Relaxed surfaces of PbSiC2 (Pna21)

Miller indices refer to the conventional cell with roughly a = 5.8 Å, b = 6.9 Å, c = 5.5 Å. A slab's termination, or an adsorbate's site, needn't be the most stable one. Unless it was free, the lattice is the bulk crystal's, which may come from another functional.

A (100) slab (16 C, 8 Pb and 8 Si atoms), relaxed in r2SCAN:
32
Lattice="5.5685 0 0 0 6.7959 0 0 0 25.4517" pbc="T T F"
Pb 5.307 0.361 7.04
C 1.38 2.607 7.471
Si 0.647 4.331 7.6
C 1.886 1.499 7.829
Pb 2.861 4.317 9.157
C 5.196 4.361 9.179
C 4.644 0.56 9.355
Si 2.787 0.896 9.48
C 1.884 6.215 10.128
Si 0.011 5.944 10.211
Pb 0.041 2.441 10.324
C 2.35 2.389 10.519
C 5.093 5.714 12.035
Pb 2.816 5.966 12.179
Si 2.832 2.572 12.336
C 4.717 2.734 12.413
C 1.933 4.062 13.038
Si 0.047 4.224 13.116
Pb 0.032 0.83 13.272
C 2.309 1.082 13.417
C 5.135 4.407 14.933
Pb 2.825 4.355 15.127
Si 2.796 0.852 15.241
C 4.668 0.581 15.323
Si 0.003 5.9 15.972
C 1.86 6.236 16.097
C 2.412 2.435 16.273
Pb 0.077 2.478 16.294
C 4.671 5.296 17.622
Si 3.431 2.464 17.852
C 4.164 4.189 17.981
Pb 2.523 6.435 18.412
